Relaxed crystal structures

Li3Sc6Ag5Si4 (P-62m), relaxed in r2SCAN:
{"group": "P-62m", "cell": {"a": 6.868, "c": 7.898}, "sites": [["Sc", "6i", 0.5766, 0, 0.2509], ["Ag", "3f", 0.2582, 0, 0], ["Li", "3g", 0.2583, 0, 0.5], ["Ag", "2e", 0, 0, 0.2681], ["Si", "2c", "1/3", "2/3", 0], ["Si", "2d", "1/3", "2/3", 0.5]]}

LiSc2NiSi2 (P-62m), relaxed in r2SCAN:
{"group": "P-62m", "cell": {"a": 6.476, "c": 7.873}, "sites": [["Sc", "6i", 0.5715, 0, 0.2442], ["Ni", "3f", 0.2544, 0, 0], ["Li", "3g", 0.2288, 0, 0.5], ["Si", "2e", 0, 0, 0.2115], ["Si", "2c", "1/3", "2/3", 0], ["Si", "2d", "1/3", "2/3", 0.5]]}

LiSc2CoSi2 (P-62m), relaxed in r2SCAN:
{"group": "P-62m", "cell": {"a": 6.558, "c": 7.713}, "sites": [["Sc", "6i", 0.5771, 0, 0.2412], ["Co", "3f", 0.2613, 0, 0], ["Li", "3g", 0.2327, 0, 0.5], ["Si", "2e", 0, 0, 0.2011], ["Si", "2c", "1/3", "2/3", 0], ["Si", "2d", "1/3", "2/3", 0.5]]}

LiSc2CoSi2 (P-62m), no spin, relaxed in r2SCAN:
{"group": "P-62m", "cell": {"a": 6.453, "c": 7.84}, "sites": [["Sc", "6i", 0.5726, 0, 0.2424], ["Co", "3f", 0.2505, 0, 0], ["Li", "3g", 0.2293, 0, 0.5], ["Si", "2e", 0, 0, 0.2062], ["Si", "2c", "1/3", "2/3", 0], ["Si", "2d", "1/3", "2/3", 0.5]]}
